Relaxed structures from a DFT study of Ru(tmm)(CO) adsorbed on Al-terminated RuAl(100)

They can include metastable forms and reference structures, such as a clean host or a free molecule. Learned potentials proposed many of the starting structures, and made any amorphous part.

A slab (Al48C5H6ORu37), relaxed in rev-vdW-DF2 with the first 48 atoms held:
97
Lattice="10.7907 0 0 -4.1503 9.9606 0 0 0 27.5" pbc="T T F"
Al 0 0 6
Al 4.15 0.83 6
Al 8.3 1.66 6
Al 1.66 2.49 6
Al 5.81 3.32 6
Al -0.83 4.15 6
Al 3.32 4.98 6
Al 7.471 5.81 6
Al 0.83 6.64 6
Al 4.98 7.471 6
Al -1.66 8.3 6
Al 2.49 9.131 6
Ru 2.075 0.415 7.496
Ru 6.225 1.245 7.496
Ru -0.415 2.075 7.496
Ru 3.735 2.905 7.496
Ru 7.886 3.735 7.496
Ru 1.245 4.565 7.496
Ru 5.395 5.395 7.496
Ru -1.245 6.225 7.496
Ru 2.905 7.056 7.496
Ru 7.055 7.886 7.496
Ru 0.415 8.716 7.496
Ru 4.565 9.546 7.496
Al 0 0 8.993
Al 4.15 0.83 8.993
Al 8.3 1.66 8.993
Al 1.66 2.49 8.993
Al 5.81 3.32 8.993
Al -0.83 4.15 8.993
Al 3.32 4.98 8.993
Al 7.471 5.81 8.993
Al 0.83 6.64 8.993
Al 4.98 7.471 8.993
Al -1.66 8.3 8.993
Al 2.49 9.131 8.993
Ru 2.075 0.415 10.489
Ru 6.225 1.245 10.489
Ru -0.415 2.075 10.489
Ru 3.735 2.905 10.489
Ru 7.886 3.735 10.489
Ru 1.245 4.565 10.489
Ru 5.395 5.395 10.489
Ru -1.245 6.225 10.489
Ru 2.905 7.056 10.489
Ru 7.055 7.886 10.489
Ru 0.415 8.716 10.489
Ru 4.565 9.546 10.489
Al 4.159 0.83 11.97
Al 8.293 1.656 11.978
Al 1.666 2.498 11.967
Al 5.813 3.327 11.993
Al -0.829 4.158 11.978
Al 3.328 4.974 11.985
Al 7.465 5.805 11.993
Al 0.811 6.634 11.974
Al 4.989 7.466 11.985
Al -1.657 8.293 11.97
Al 2.489 9.151 11.974
Al 6.635 9.952 11.967
Ru 2.077 0.414 13.512
Ru -0.4 2.065 13.503
Ru 3.745 2.904 13.513
Ru 7.87 3.745 13.534
Ru 1.265 4.572 13.546
Ru 5.395 5.396 13.518
Ru 2.904 7.056 13.468
Ru 7.06 7.876 13.513
Ru 0.411 8.718 13.522
Ru 4.567 9.525 13.546
Ru 6.219 1.275 13.559
Ru -1.275 6.219 13.559
Al 4.147 0.84 14.796
Al 8.316 1.67 14.77
Al 1.681 2.492 14.789
Al -0.833 4.132 14.77
Al 0.835 6.645 14.782
Al -1.67 8.3 14.796
Al 2.488 9.123 14.782
Al 6.647 9.941 14.789
Al 3.335 4.962 14.904
Al 5.002 7.464 14.905
Al 5.773 3.356 14.981
Al 7.424 5.831 14.981
Ru 5.174 5.543 16.518
H 6.987 2.837 16.972
H 8.373 4.915 16.974
C 3.706 6.517 17.04
C 6.106 3.426 17.273
C 7.49 5.501 17.27
O 2.805 7.115 17.517
H 5.357 2.816 17.787
H 7.764 6.428 17.785
C 6.457 4.691 17.916
C 5.484 5.341 18.717
H 4.697 4.752 19.19
H 5.725 6.295 19.187

A slab (Al48C5H6ORu37), relaxed in rev-vdW-DF2 with the first 48 atoms held:
97
Lattice="10.7907 0 0 -4.1503 9.9606 0 0 0 27.5" pbc="T T F"
Al 0 0 6
Al 4.15 0.83 6
Al 8.3 1.66 6
Al 1.66 2.49 6
Al 5.81 3.32 6
Al -0.83 4.15 6
Al 3.32 4.98 6
Al 7.471 5.81 6
Al 0.83 6.64 6
Al 4.98 7.471 6
Al -1.66 8.3 6
Al 2.49 9.131 6
Ru 2.075 0.415 7.496
Ru 6.225 1.245 7.496
Ru -0.415 2.075 7.496
Ru 3.735 2.905 7.496
Ru 7.886 3.735 7.496
Ru 1.245 4.565 7.496
Ru 5.395 5.395 7.496
Ru -1.245 6.225 7.496
Ru 2.905 7.056 7.496
Ru 7.055 7.886 7.496
Ru 0.415 8.716 7.496
Ru 4.565 9.546 7.496
Al 0 0 8.993
Al 4.15 0.83 8.993
Al 8.3 1.66 8.993
Al 1.66 2.49 8.993
Al 5.81 3.32 8.993
Al -0.83 4.15 8.993
Al 3.32 4.98 8.993
Al 7.471 5.81 8.993
Al 0.83 6.64 8.993
Al 4.98 7.471 8.993
Al -1.66 8.3 8.993
Al 2.49 9.131 8.993
Ru 2.075 0.415 10.489
Ru 6.225 1.245 10.489
Ru -0.415 2.075 10.489
Ru 3.735 2.905 10.489
Ru 7.886 3.735 10.489
Ru 1.245 4.565 10.489
Ru 5.395 5.395 10.489
Ru -1.245 6.225 10.489
Ru 2.905 7.056 10.489
Ru 7.055 7.886 10.489
Ru 0.415 8.716 10.489
Ru 4.565 9.546 10.489
Al 0.003 0.016 11.984
Al 4.145 0.827 11.993
Al 8.288 1.652 11.979
Al 1.659 2.484 11.993
Al 5.804 3.308 11.971
Al -0.825 4.164 11.975
Al 3.311 4.97 11.971
Al 7.481 5.808 11.961
Al 0.828 6.626 11.979
Al 4.974 7.479 11.961
Al -1.646 8.309 11.984
Al 2.501 9.14 11.975
Ru 2.075 0.415 13.517
Ru -0.417 2.086 13.517
Ru 3.719 2.881 13.531
Ru 7.879 3.741 13.517
Ru 5.401 5.404 13.496
Ru -1.251 6.245 13.55
Ru 2.913 7.052 13.517
Ru 7.063 7.896 13.463
Ru 0.426 8.718 13.517
Ru 4.586 9.548 13.55
Ru 6.197 1.238 13.56
Ru 1.249 4.536 13.56
Al 8.297 1.666 14.789
Al 5.789 3.333 14.771
Al -0.836 4.152 14.796
Al 3.34 4.965 14.771
Al 7.463 5.838 14.78
Al 0.837 6.639 14.79
Al 5.009 7.473 14.78
Al 2.494 9.126 14.796
Al 0.006 0.028 14.903
Al -1.637 8.317 14.904
Al 4.116 0.789 14.98
Al 1.636 2.443 14.98
Ru 1.929 0.199 16.516
H 4.642 2.002 16.974
H 2.558 3.395 16.975
C -3.201 8.695 17.033
C 4.048 1.125 17.272
C 1.973 2.511 17.273
O 6.989 7.795 17.509
H 4.655 0.372 17.785
H 1.046 2.784 17.788
C 2.784 1.478 17.917
C 2.134 0.503 18.716
H 1.18 0.744 19.188
H -1.428 9.675 19.186

A slab (Al48C5H6ORu37), relaxed in rev-vdW-DF2 with the first 48 atoms held:
97
Lattice="10.7907 0 0 -4.1503 9.9606 0 0 0 27.5" pbc="T T F"
Al 0 0 6
Al 4.15 0.83 6
Al 8.3 1.66 6
Al 1.66 2.49 6
Al 5.81 3.32 6
Al -0.83 4.15 6
Al 3.32 4.98 6
Al 7.471 5.81 6
Al 0.83 6.64 6
Al 4.98 7.471 6
Al -1.66 8.3 6
Al 2.49 9.131 6
Ru 2.075 0.415 7.496
Ru 6.225 1.245 7.496
Ru -0.415 2.075 7.496
Ru 3.735 2.905 7.496
Ru 7.886 3.735 7.496
Ru 1.245 4.565 7.496
Ru 5.395 5.395 7.496
Ru -1.245 6.225 7.496
Ru 2.905 7.056 7.496
Ru 7.055 7.886 7.496
Ru 0.415 8.716 7.496
Ru 4.565 9.546 7.496
Al 0 0 8.993
Al 4.15 0.83 8.993
Al 8.3 1.66 8.993
Al 1.66 2.49 8.993
Al 5.81 3.32 8.993
Al -0.83 4.15 8.993
Al 3.32 4.98 8.993
Al 7.471 5.81 8.993
Al 0.83 6.64 8.993
Al 4.98 7.471 8.993
Al -1.66 8.3 8.993
Al 2.49 9.131 8.993
Ru 2.075 0.415 10.489
Ru 6.225 1.245 10.489
Ru -0.415 2.075 10.489
Ru 3.735 2.905 10.489
Ru 7.886 3.735 10.489
Ru 1.245 4.565 10.489
Ru 5.395 5.395 10.489
Ru -1.245 6.225 10.489
Ru 2.905 7.056 10.489
Ru 7.055 7.886 10.489
Ru 0.415 8.716 10.489
Ru 4.565 9.546 10.489
Al -0.001 0.02 11.974
Al 4.145 0.821 11.967
Al 8.309 1.66 11.969
Al 1.653 2.486 11.978
Al 5.816 3.328 11.966
Al -0.827 4.157 11.993
Al 3.321 4.988 11.977
Al 7.478 5.804 11.984
Al 0.825 6.636 11.993
Al 4.961 7.464 11.974
Al -1.651 8.296 11.985
Al 2.492 9.123 11.97
Ru 2.077 0.394 13.547
Ru 6.227 1.244 13.512
Ru 3.75 2.895 13.503
Ru 7.896 3.733 13.512
Ru 1.23 4.575 13.534
Ru 5.415 5.401 13.546
Ru -1.245 6.226 13.518
Ru 7.054 7.887 13.469
Ru 0.418 8.706 13.514
Ru 4.561 9.548 13.522
Ru -0.421 2.105 13.559
Ru 2.876 7.05 13.559
Al 4.157 0.81 14.789
Al 8.298 1.669 14.796
Al 1.676 2.499 14.77
Al 5.831 3.322 14.789
Al 3.318 4.962 14.77
Al 4.986 7.475 14.782
Al 2.48 9.13 14.796
Al 6.638 9.954 14.782
Al 7.486 5.791 14.899
Al -1.64 8.293 14.911
Al -0.867 4.186 14.982
Al 0.784 6.661 14.979
Ru -1.467 6.369 16.518
H 0.354 3.666 16.976
H 1.733 5.75 16.967
C -2.958 7.307 17.041
C -0.527 4.254 17.277
C 0.848 6.334 17.265
O 6.918 7.882 17.519
H -1.274 3.643 17.794
H 1.121 7.263 17.777
C -0.179 5.521 17.916
C -1.151 6.174 18.717
H -1.936 5.586 19.194
H -0.909 7.129 19.184

A slab (Al48C5H6ORu37), relaxed in rev-vdW-DF2 with the first 48 atoms held:
97
Lattice="10.7907 0 0 -4.1503 9.9606 0 0 0 27.5" pbc="T T F"
Al 0 0 6
Al 4.15 0.83 6
Al 8.3 1.66 6
Al 1.66 2.49 6
Al 5.81 3.32 6
Al -0.83 4.15 6
Al 3.32 4.98 6
Al 7.471 5.81 6
Al 0.83 6.64 6
Al 4.98 7.471 6
Al -1.66 8.3 6
Al 2.49 9.131 6
Ru 2.075 0.415 7.496
Ru 6.225 1.245 7.496
Ru -0.415 2.075 7.496
Ru 3.735 2.905 7.496
Ru 7.886 3.735 7.496
Ru 1.245 4.565 7.496
Ru 5.395 5.395 7.496
Ru -1.245 6.225 7.496
Ru 2.905 7.056 7.496
Ru 7.055 7.886 7.496
Ru 0.415 8.716 7.496
Ru 4.565 9.546 7.496
Al 0 0 8.993
Al 4.15 0.83 8.993
Al 8.3 1.66 8.993
Al 1.66 2.49 8.993
Al 5.81 3.32 8.993
Al -0.83 4.15 8.993
Al 3.32 4.98 8.993
Al 7.471 5.81 8.993
Al 0.83 6.64 8.993
Al 4.98 7.471 8.993
Al -1.66 8.3 8.993
Al 2.49 9.131 8.993
Ru 2.075 0.415 10.489
Ru 6.225 1.245 10.489
Ru -0.415 2.075 10.489
Ru 3.735 2.905 10.489
Ru 7.886 3.735 10.489
Ru 1.245 4.565 10.489
Ru 5.395 5.395 10.489
Ru -1.245 6.225 10.489
Ru 2.905 7.056 10.489
Ru 7.055 7.886 10.489
Ru 0.415 8.716 10.489
Ru 4.565 9.546 10.489
Al 0.007 0.004 11.978
Al 4.142 0.83 11.97
Al 8.305 1.669 11.967
Al 1.661 2.47 11.974
Al 5.807 3.328 11.969
Al -0.839 4.155 11.985
Al 3.339 4.987 11.974
Al 7.476 5.815 11.993
Al 0.822 6.647 11.985
Al 4.979 7.463 11.977
Al -1.663 8.294 11.993
Al 2.484 9.123 11.967
Ru 6.224 1.246 13.512
Ru -0.417 2.096 13.546
Ru 3.739 2.902 13.522
Ru 7.881 3.744 13.513
Ru 1.246 4.564 13.468
Ru -1.245 6.225 13.518
Ru 2.885 7.049 13.546
Ru 7.07 7.875 13.534
Ru 0.405 8.716 13.513
Ru 4.55 9.556 13.503
Ru 2.081 0.385 13.56
Ru 5.424 5.401 13.559
Al 4.153 0.821 14.796
Al 8.294 1.68 14.789
Al 1.662 2.497 14.782
Al 5.82 3.321 14.796
Al 3.315 4.976 14.781
Al 4.982 7.489 14.77
Al 2.469 9.129 14.789
Al 6.625 9.951 14.77
Al -0.852 4.157 14.904
Al 0.815 6.658 14.905
Al 7.516 5.79 14.98
Al -1.623 8.265 14.981
Ru -1.025 6.077 16.518
C 0.441 5.1 17.04
H 6.566 6.708 16.97
H -2.837 8.784 16.975
C 7.449 6.12 17.267
C -1.957 8.194 17.274
O 1.34 4.5 17.517
H 7.172 5.193 17.779
H -1.209 8.803 17.791
C -2.31 6.928 17.916
C -1.338 6.276 18.716
H -1.582 5.321 19.186
H -0.551 6.863 19.192

A slab (Al48C5H6ORu37), relaxed in rev-vdW-DF2 with the first 48 atoms held:
97
Lattice="10.7907 0 0 -4.1503 9.9606 0 0 0 27.5" pbc="T T F"
Al 0 0 6
Al 4.15 0.83 6
Al 8.3 1.66 6
Al 1.66 2.49 6
Al 5.81 3.32 6
Al -0.83 4.15 6
Al 3.32 4.98 6
Al 7.471 5.81 6
Al 0.83 6.64 6
Al 4.98 7.471 6
Al -1.66 8.3 6
Al 2.49 9.131 6
Ru 2.075 0.415 7.496
Ru 6.225 1.245 7.496
Ru -0.415 2.075 7.496
Ru 3.735 2.905 7.496
Ru 7.886 3.735 7.496
Ru 1.245 4.565 7.496
Ru 5.395 5.395 7.496
Ru -1.245 6.225 7.496
Ru 2.905 7.056 7.496
Ru 7.055 7.886 7.496
Ru 0.415 8.716 7.496
Ru 4.565 9.546 7.496
Al 0 0 8.993
Al 4.15 0.83 8.993
Al 8.3 1.66 8.993
Al 1.66 2.49 8.993
Al 5.81 3.32 8.993
Al -0.83 4.15 8.993
Al 3.32 4.98 8.993
Al 7.471 5.81 8.993
Al 0.83 6.64 8.993
Al 4.98 7.471 8.993
Al -1.66 8.3 8.993
Al 2.49 9.131 8.993
Ru 2.075 0.415 10.489
Ru 6.225 1.245 10.489
Ru -0.415 2.075 10.489
Ru 3.735 2.905 10.489
Ru 7.886 3.735 10.489
Ru 1.245 4.565 10.489
Ru 5.395 5.395 10.489
Ru -1.245 6.225 10.489
Ru 2.905 7.056 10.489
Ru 7.055 7.886 10.489
Ru 0.415 8.716 10.489
Ru 4.565 9.546 10.489
Al 0.001 0.008 11.978
Al 4.158 0.824 11.984
Al 8.295 1.655 11.993
Al 1.641 2.483 11.974
Al 5.819 3.316 11.985
Al -0.827 4.143 11.969
Al 3.319 5.001 11.974
Al 7.466 5.802 11.967
Al 0.838 6.641 11.97
Al 4.973 7.467 11.978
Al -1.654 8.308 11.967
Al 2.493 9.137 11.993
Ru 2.095 0.421 13.546
Ru 6.225 1.245 13.518
Ru 3.734 2.906 13.468
Ru 7.89 3.726 13.513
Ru 1.241 4.568 13.522
Ru 5.397 5.375 13.546
Ru -1.244 6.224 13.512
Ru 7.07 7.876 13.503
Ru 0.425 8.715 13.513
Ru 4.55 9.556 13.534
Ru -0.444 2.069 13.559
Ru 2.899 7.085 13.559
Al 1.666 2.495 14.782
Al -0.84 4.15 14.796
Al 3.318 4.973 14.782
Al 7.477 5.791 14.789
Al 0.827 6.65 14.796
Al 4.996 7.48 14.77
Al -1.639 8.302 14.789
Al 6.638 9.943 14.77
Al 4.165 0.813 14.904
Al 5.833 3.314 14.905
Al 8.254 1.681 14.98
Al 2.453 9.166 14.981
Ru 6.004 1.393 16.518
H 9.201 0.759 16.971
C 4.537 2.368 17.038
H 3.663 8.644 16.974
C 8.32 1.347 17.27
C 2.784 9.235 17.272
O 3.635 2.966 17.515
H 8.597 2.273 17.784
H 2.033 8.626 17.786
C 7.286 0.539 17.916
C 6.314 1.191 18.717
H 5.527 0.604 19.191
H 6.558 2.145 19.186
